Relaxed crystal structures

Cs5KAsI3 (P3m1), relaxed in r2SCAN:
{"group": "P3m1", "cell": {"a": 5.927, "c": 20.562}, "sites": [["Cs", "1a", 0, 0, 0], ["Cs", "1a", 0, 0, 0.2057], ["Cs", "1a", 0, 0, 0.5453], ["Cs", "1b", "1/3", "2/3", 0.4268], ["Cs", "1b", "1/3", "2/3", 0.7378], ["K", "1c", "2/3", "1/3", 0.3412], ["As", "1a", 0, 0, 0.3772], ["I", "1b", "1/3", "2/3", 0.9121], ["I", "1c", "2/3", "1/3", 0.1159], ["I", "1c", "2/3", "1/3", 0.6445]]}

Cs5KAsI3 (P21), relaxed in r2SCAN:
{"group": "P2_1", "cell": {"a": 10.178, "b": 9.317, "c": 10.943, "beta": 82.74}, "sites": [["As", "2a", 0.9, 0, 0.6263], ["I", "2a", 0.7701, -0.1341, 0.1618], ["I", "2a", 0.3127, 0.8722, 0.9836], ["I", "2a", 0.4381, -0.0042, 0.4333], ["Cs", "2a", 0.9843, 0.0696, 0.919], ["K", "2a", 0.8062, 0.7315, 0.4596], ["Cs", "2a", 0.5529, 0.1372, 0.7396], ["Cs", "2a", 0.206, 0.7199, 0.6415], ["Cs", "2a", 0.897, 0.3912, 0.6739], ["Cs", "2a", 0.6632, 0.7407, 0.8443]]}

Cs5KAsI3 (P1), no spin, relaxed in r2SCAN:
{"group": "P1", "cell": {"a": 10.001, "b": 10.113, "c": 9.658, "alpha": 58.22, "beta": 56.86, "gamma": 56.74}, "sites": [["As", "1a", 0.345, 0.345, 0.345], ["I", "1a", 0.14, 0.1262, 0.1555], ["I", "1a", 0.6302, 0.6665, 0.6166], ["I", "1a", 0.83, 0.8576, 0.8883], ["K", "1a", 0.5148, 0.006, 0.253], ["Cs", "1a", 0.2508, 0.5206, 0.97], ["Cs", "1a", 0.9748, 0.2455, 0.5556], ["Cs", "1a", 0.4643, 0.0702, 0.7081], ["Cs", "1a", 0.7027, 0.4606, 0.0759], ["Cs", "1a", 0.0655, 0.7083, 0.4593]]}

Cs5KAsI3 (P21/m), relaxed in r2SCAN:
{"group": "P2_1/m", "cell": {"a": 14.322, "b": 5.315, "c": 15.077, "beta": 90.8}, "sites": [["As", "2e", 0.3175, 0.25, 0.4822], ["I", "2e", 0.8218, 0.25, 0.9748], ["I", "2e", 0.9865, 0.25, 0.3042], ["I", "2e", 0.5041, 0.25, 0.1626], ["K", "2e", 0.548, 0.25, 0.5789], ["Cs", "2e", 0.0587, 0.25, 0.865], ["Cs", "2e", 0.8681, 0.25, 0.541], ["Cs", "2e", 0.3601, 0.25, 0.9543], ["Cs", "2e", 0.2585, 0.25, 0.2565], ["Cs", "2e", 0.6896, 0.25, 0.3537]]}

Cs5KAsI3 (Pmc21), no spin, relaxed in r2SCAN:
{"group": "Pmc2_1", "cell": {"a": 5.216, "b": 14.249, "c": 14.774}, "sites": [["As", "2a", 0, 0.2349, 0.315], ["I", "2a", 0, 0.0598, 0.9897], ["Cs", "2a", 0, 0.3511, 0.5337], ["Cs", "2a", 0, 0.2984, 0.8777], ["Cs", "2a", 0, 0.99, 0.2393], ["I", "2b", 0.5, 0.2208, 0.6943], ["I", "2b", 0.5, 0.4417, 0.0091], ["K", "2b", 0.5, 0.1373, 0.429], ["Cs", "2b", 0.5, 0.2017, 0.137], ["Cs", "2b", 0.5, 0.5897, 0.7867]]}

Cs5KAsI3 (P4/nmm), relaxed in r2SCAN:
{"group": "P4/nmm", "origin": 1, "cell": {"a": 6.337, "c": 22.854}, "sites": [["K", "2a", 0, 0, 0], ["As", "2c", 0, 0.5, 0.0792], ["Cs", "2c", 0, 0.5, 0.9229], ["Cs", "4f", 0, 0, 0.1929], ["I", "2c", 0, 0.5, 0.3005], ["I", "2c", 0, 0.5, 0.712], ["Cs", "4f", 0, 0, 0.3974], ["I", "2c", 0, 0.5, 0.5028]]}

Cs5KAsI3 (P21/m), relaxed in r2SCAN:
{"group": "P2_1/m", "cell": {"a": 10.051, "b": 5.8, "c": 74.73, "beta": 87.67}, "sites": [["Cs", "2e", 0.4064, 0.25, 0.0136], ["Cs", "2e", 0.9188, 0.75, 0.0141], ["K", "2e", 0.7375, 0.25, 0.038], ["K", "2e", 0.2385, 0.75, 0.0411], ["As", "2e", 0.0692, 0.25, 0.04], ["As", "2e", 0.5728, 0.75, 0.0391], ["Cs", "2e", 0.4109, 0.25, 0.0658], ["Cs", "2e", 0.882, 0.75, 0.0656], ["Cs", "2e", 0.0546, 0.25, 0.0908], ["Cs", "2e", 0.5572, 0.75, 0.0983], ["K", "2e", 0.7015, 0.25, 0.1211], ["K", "2e", 0.2243, 0.75, 0.1191], ["As", "2e", 0.372, 0.25, 0.1173], ["As", "2e", 0.8879, 0.75, 0.1199], ["Cs", "2e", 0.0449, 0.25, 0.1411], ["Cs", "2e", 0.3965, 0.25, 0.1644], ["Cs", "2e", 0.8293, 0.75, 0.1674], ["I", "2e", 0.0114, 0.25, 0.1935], ["I", "2e", 0.5065, 0.75, 0.1963], ["Cs", "2e", 0.6683, 0.25, 0.2233], ["Cs", "2e", 0.1653, 0.75, 0.2222], ["I", "2e", 0.3234, 0.25, 0.2504], ["I", "2e", 0.8269, 0.75, 0.2507], ["Cs", "2e", 0.9847, 0.25, 0.2785], ["Cs", "2e", 0.4822, 0.75, 0.2781], ["I", "2e", 0.6413, 0.25, 0.3058], ["I", "2e", 0.1424, 0.75, 0.3062], ["Cs", "2e", 0.3007, 0.25, 0.3338], ["Cs", "2e", 0.7996, 0.75, 0.3336], ["I", "2e", 0.9581, 0.25, 0.3614], ["I", "2e", 0.4588, 0.75, 0.3615], ["Cs", "2e", 0.617, 0.25, 0.3892], ["Cs", "2e", 0.1165, 0.75, 0.3891], ["I", "2e", 0.2749, 0.25, 0.4168], ["I", "2e", 0.7753, 0.75, 0.4169], ["Cs", "2e", 0.9335, 0.25, 0.4446], ["Cs", "2e", 0.4333, 0.75, 0.4445], ["I", "2e", 0.5916, 0.25, 0.4723], ["I", "2e", 0.0918, 0.75, 0.4723], ["Cs", "2e", 0.2501, 0.25, 0.5]]}

Cs5KAsI3 (P21/m), relaxed in r2SCAN:
{"group": "P2_1/m", "cell": {"a": 10.581, "b": 5.69, "c": 71.418, "beta": 89.98}, "sites": [["Cs", "2e", 0.4113, 0.25, 0.0139], ["Cs", "2e", 0.9119, 0.75, 0.014], ["K", "2e", 0.7404, 0.25, 0.0409], ["K", "2e", 0.2396, 0.75, 0.0409], ["As", "2e", 0.0722, 0.25, 0.0407], ["As", "2e", 0.5703, 0.75, 0.0411], ["Cs", "2e", 0.4113, 0.25, 0.0679], ["Cs", "2e", 0.9117, 0.75, 0.0679], ["Cs", "2e", 0.0916, 0.25, 0.0955], ["Cs", "2e", 0.5847, 0.75, 0.0957], ["K", "2e", 0.7603, 0.25, 0.1223], ["K", "2e", 0.2598, 0.75, 0.1251], ["As", "2e", 0.428, 0.25, 0.1238], ["As", "2e", 0.9283, 0.75, 0.1216], ["Cs", "2e", 0.0824, 0.25, 0.1501], ["Cs", "2e", 0.5951, 0.75, 0.1495], ["Cs", "2e", 0.3789, 0.25, 0.1972], ["I", "2e", 0.1243, 0.75, 0.1978], ["I", "2e", 0.6254, 0.75, 0.2034], ["Cs", "2e", 0.8706, 0.25, 0.202], ["I", "2e", 0.3752, 0.25, 0.2533], ["I", "2e", 0.8763, 0.25, 0.2553], ["Cs", "2e", 0.1276, 0.75, 0.2533], ["Cs", "2e", 0.6236, 0.75, 0.2563], ["Cs", "2e", 0.3748, 0.25, 0.3086], ["Cs", "2e", 0.8766, 0.25, 0.3096], ["I", "2e", 0.126, 0.75, 0.3084], ["I", "2e", 0.6254, 0.75, 0.3101], ["I", "2e", 0.3752, 0.25, 0.3634], ["I", "2e", 0.8758, 0.25, 0.3639], ["Cs", "2e", 0.1258, 0.75, 0.3633], ["Cs", "2e", 0.6252, 0.75, 0.3642], ["Cs", "2e", 0.3751, 0.25, 0.418], ["Cs", "2e", 0.8755, 0.25, 0.4184], ["I", "2e", 0.1254, 0.75, 0.418], ["I", "2e", 0.6252, 0.75, 0.4185], ["I", "2e", 0.375, 0.25, 0.4726], ["I", "2e", 0.8752, 0.25, 0.4729], ["Cs", "2e", 0.1251, 0.75, 0.4726], ["Cs", "2e", 0.6251, 0.75, 0.4729]]}

Cs5KAsI3 (C2/m), relaxed in r2SCAN:
{"group": "C2/m", "cell": {"a": 137.605, "b": 5.6, "c": 11.178, "beta": 87.67}, "sites": [["K", "4i", -0.0011, 0, 0.2505], ["As", "4i", 0.5144, 0, 0.7428], ["Cs", "4i", 0.5125, 0, 0.0761], ["Cs", "4i", 0.5125, 0, 0.4114], ["As", "4i", 0.0248, 0, 0.2376], ["Cs", "4i", 0.0266, 0, 0.5703], ["Cs", "4i", 0.0266, 0, 0.903], ["K", "4i", 0.5381, 0, 0.2309], ["K", "4i", 0.5412, 0, 0.7293], ["As", "4i", 0.0542, 0, 0.7228], ["Cs", "4i", 0.0513, 0, 0.0525], ["Cs", "4i", 0.0513, 0, 0.3961], ["As", "4i", 0.5637, 0, 0.2181], ["Cs", "4i", 0.5678, 0, 0.5415], ["Cs", "4i", 0.5678, 0, 0.8906], ["K", "4i", 0.0755, 0, 0.2122], ["Cs", "4i", 0.5941, 0, 0.2029], ["Cs", "4i", 0.5959, 0, 0.702], ["I", "4i", 0.0944, 0, 0.9525], ["I", "4i", 0.0944, 0, 0.453], ["I", "4i", 0.6228, 0, 0.1885], ["I", "4i", 0.6232, 0, 0.6883], ["Cs", "4i", 0.1228, 0, 0.9413], ["Cs", "4i", 0.1228, 0, 0.4358], ["Cs", "4i", 0.6511, 0, 0.1744], ["Cs", "4i", 0.6513, 0, 0.6743], ["I", "4i", 0.1511, 0, 0.9244], ["I", "4i", 0.1511, 0, 0.4244], ["I", "4i", 0.6794, 0, 0.1603], ["I", "4i", 0.6795, 0, 0.6602], ["Cs", "4i", 0.1794, 0, 0.9104], ["Cs", "4i", 0.1794, 0, 0.4101], ["Cs", "4i", 0.7076, 0, 0.1462], ["Cs", "4i", 0.7077, 0, 0.6462], ["I", "4i", 0.2076, 0, 0.8962], ["I", "4i", 0.2076, 0, 0.3961], ["I", "4i", 0.7359, 0, 0.132], ["I", "4i", 0.7359, 0, 0.6321], ["Cs", "4i", 0.2359, 0, 0.8821], ["Cs", "4i", 0.2359, 0, 0.382]]}

Cs5KAsI3 (Amm2), relaxed in r2SCAN:
{"group": "Amm2", "cell": {"a": 5.518, "b": 11.05, "c": 19.31}, "sites": [["Cs", "2a", 0, 0, 0], ["Cs", "4d", 0, 0.2117, 0.2042], ["Cs", "4e", 0.5, 0.1976, 0.8683], ["K", "2b", 0.5, 0, 0.6841], ["As", "2a", 0, 0, 0.7999], ["I", "2b", 0.5, 0, 0.2758], ["I", "4e", 0.5, 0.2305, 0.0661]]}

Cs5KAsI3 (P21/c), relaxed in r2SCAN:
{"group": "P2_1/c", "cell": {"a": 71.638, "b": 5.7, "c": 10.573, "beta": 90.04}, "sites": [["Cs", "4e", 0.0139, 0.0001, 0.6619], ["K", "4e", 0.0408, 0.0001, 0.9906], ["As", "4e", 0.0407, -0.0001, 0.322], ["Cs", "4e", 0.0677, 0, 0.6622], ["Cs", "4e", 0.0953, 0.0001, 0.3388], ["K", "4e", 0.123, -0.0061, 0.0101], ["As", "4e", 0.122, -0.0001, 0.6782], ["Cs", "4e", 0.1495, 0.0267, 0.3369], ["I", "4e", 0.2019, 0.2494, 0.3744], ["Cs", "4e", 0.2008, 0.7422, 0.1237], ["Cs", "4e", 0.2557, 0.2499, 0.3736], ["I", "4e", 0.2551, 0.7497, 0.1236], ["I", "4e", 0.3099, 0.25, 0.3742], ["Cs", "4e", 0.3097, 0.75, 0.1242], ["Cs", "4e", 0.3642, 0.25, 0.3746], ["I", "4e", 0.3641, 0.75, 0.1246], ["I", "4e", 0.4185, 0.25, 0.3748], ["Cs", "4e", 0.4185, 0.75, 0.1248], ["Cs", "4e", 0.4728, 0.25, 0.3749], ["I", "4e", 0.4728, 0.75, 0.1249]]}

Cs5KAsI3 (Pmc21), no spin, relaxed in r2SCAN:
{"group": "Pmc2_1", "cell": {"a": 19.276, "b": 5.58, "c": 10.54}, "sites": [["K", "2a", 0, 0.7413, 0.01], ["As", "2a", 0, 0.7496, 0.68], ["Cs", "4c", 0.103, 0.7727, 0.3356], ["I", "4c", 0.2997, -0.0003, 0.3675], ["Cs", "4c", 0.2968, 0.4948, 0.117], ["Cs", "2b", 0.5, -0.0002, 0.3671], ["I", "2b", 0.5, 0.4997, 0.1171]]}

Cs5KAsI3 (P21/c), relaxed in r2SCAN:
{"group": "P2_1/c", "cell": {"a": 68.652, "b": 5.975, "c": 10.005, "beta": 87.71}, "sites": [["Cs", "4e", 0.0146, 0, 0.6655], ["K", "4e", 0.0427, 0, 0.9924], ["As", "4e", 0.0426, 0, 0.327], ["Cs", "4e", 0.0707, -0.0001, 0.6502], ["Cs", "4e", 0.0999, 0.0012, 0.303], ["K", "4e", 0.1288, 0.9854, 0.9623], ["As", "4e", 0.1277, 0.0054, 0.6271], ["Cs", "4e", 0.1567, 0.0407, 0.2951], ["I", "4e", 0.2113, 0.2492, 0.3294], ["Cs", "4e", 0.2098, 0.7414, 0.0786], ["Cs", "4e", 0.2673, 0.2499, 0.313], ["I", "4e", 0.2659, 0.7498, 0.0633], ["I", "4e", 0.3156, 0.2499, 0.05], ["Cs", "4e", 0.3145, 0.75, 0.3003], ["Cs", "4e", 0.3717, 0.25, 0.0346], ["I", "4e", 0.3706, 0.75, 0.2849], ["I", "4e", 0.4202, 0.25, 0.2718], ["Cs", "4e", 0.4191, 0.75, 0.0221], ["Cs", "4e", 0.4763, 0.25, 0.2561], ["I", "4e", 0.4752, 0.75, 0.0065]]}

Cs5KAsI3 (P21/c), relaxed in r2SCAN+rVV10:
{"group": "P2_1/c", "cell": {"a": 70.241, "b": 5.66, "c": 10.374, "beta": 89.83}, "sites": [["Cs", "4e", 0.0139, 0.0001, 0.662], ["K", "4e", 0.041, 0.0001, 0.9928], ["As", "4e", 0.0409, -0.0001, 0.3239], ["Cs", "4e", 0.0682, 0, 0.661], ["Cs", "4e", 0.0957, 0.0001, 0.3359], ["K", "4e", 0.1239, -0.0047, 0.0046], ["As", "4e", 0.1229, -0.0006, 0.6727], ["Cs", "4e", 0.15, 0.0221, 0.3359], ["I", "4e", 0.201, 0.2531, 0.3826], ["Cs", "4e", 0.1989, 0.7409, 0.1308], ["Cs", "4e", 0.2549, 0.2499, 0.3798], ["I", "4e", 0.2537, 0.7497, 0.1298], ["I", "4e", 0.3092, 0.25, 0.3787], ["Cs", "4e", 0.3087, 0.75, 0.1287], ["Cs", "4e", 0.3637, 0.25, 0.3777], ["I", "4e", 0.3634, 0.75, 0.1277], ["I", "4e", 0.4182, 0.25, 0.3767], ["Cs", "4e", 0.4181, 0.75, 0.1267], ["Cs", "4e", 0.4727, 0.25, 0.3756], ["I", "4e", 0.4727, 0.75, 0.1256]]}

Cs5KAsI3 (P4/nmm), relaxed in r2SCAN+rVV10:
{"group": "P4/nmm", "origin": 1, "cell": {"a": 6.232, "c": 22.535}, "sites": [["K", "2a", 0, 0, 0], ["As", "2c", 0, 0.5, 0.0798], ["Cs", "2c", 0, 0.5, 0.9213], ["Cs", "4f", 0, 0, 0.1926], ["I", "2c", 0, 0.5, 0.2994], ["I", "2c", 0, 0.5, 0.7109], ["Cs", "4f", 0, 0, 0.3973], ["I", "2c", 0, 0.5, 0.5021]]}

Cs5KAsI3 (P4/nmm), relaxed in r2SCAN:
{"group": "P4/nmm", "origin": 1, "cell": {"a": 6.363, "c": 89.788}, "sites": [["Cs", "2a", 0, 0, 0], ["As", "2c", 0, 0.5, 0.0254], ["Cs", "2c", 0, 0.5, 0.9742], ["K", "4f", 0, 0, 0.0462], ["Cs", "2c", 0, 0.5, 0.0665], ["As", "2c", 0, 0.5, 0.9331], ["Cs", "4f", 0, 0, 0.0924], ["As", "2c", 0, 0.5, 0.1179], ["Cs", "2c", 0, 0.5, 0.882], ["K", "4f", 0, 0, 0.1388], ["Cs", "2c", 0, 0.5, 0.1579], ["As", "2c", 0, 0.5, 0.8412], ["Cs", "4f", 0, 0, 0.1878], ["I", "2c", 0, 0.5, 0.2119], ["I", "2c", 0, 0.5, 0.785], ["Cs", "4f", 0, 0, 0.2397], ["I", "2c", 0, 0.5, 0.2653], ["I", "2c", 0, 0.5, 0.7339], ["Cs", "4f", 0, 0, 0.2917], ["I", "2c", 0, 0.5, 0.3177], ["I", "2c", 0, 0.5, 0.6821], ["Cs", "4f", 0, 0, 0.3438], ["I", "2c", 0, 0.5, 0.3698], ["I", "2c", 0, 0.5, 0.6301], ["Cs", "4f", 0, 0, 0.3959], ["I", "2c", 0, 0.5, 0.4219], ["I", "2c", 0, 0.5, 0.5781], ["Cs", "4f", 0, 0, 0.4479], ["I", "2c", 0, 0.5, 0.474], ["I", "2c", 0, 0.5, 0.526], ["Cs", "2b", 0, 0, 0.5]]}

Cs5KAsI3 (C2/m), relaxed in r2SCAN:
{"group": "C2/m", "cell": {"a": 38.482, "b": 5.546, "c": 9.863, "beta": 90.99}, "sites": [["Cs", "4i", 0.078, 0, 0.2505], ["Cs", "4i", 0.1431, 0, 0.7496], ["Cs", "4i", 0.1973, 0, 0.2065], ["Cs", "4i", 0.2881, 0, 0.4612], ["Cs", "4i", 0.4634, 0, 0.2483], ["K", "4i", 0.285, 0, 0.0563], ["As", "4i", 0.2359, 0, 0.7702], ["I", "2a", 0, 0, 0], ["I", "2c", 0, 0, 0.5], ["I", "4i", 0.3805, 0, 0.9857], ["I", "4i", 0.3889, 0, 0.5069]]}

Cs5KAsI3 (C2/m), relaxed in r2SCAN+rVV10:
{"group": "C2/m", "cell": {"a": 37.409, "b": 5.484, "c": 9.743, "beta": 90.19}, "sites": [["Cs", "4i", 0.0781, 0, 0.2467], ["Cs", "4i", 0.1415, 0, 0.7453], ["Cs", "4i", 0.1951, 0, 0.211], ["Cs", "4i", 0.2881, 0, 0.4591], ["Cs", "4i", 0.4642, 0, 0.2496], ["K", "4i", 0.2857, 0, 0.0549], ["As", "4i", 0.236, 0, 0.7706], ["I", "2a", 0, 0, 0], ["I", "2c", 0, 0, 0.5], ["I", "4i", 0.3817, 0, 0.9891], ["I", "4i", 0.3889, 0, 0.5147]]}
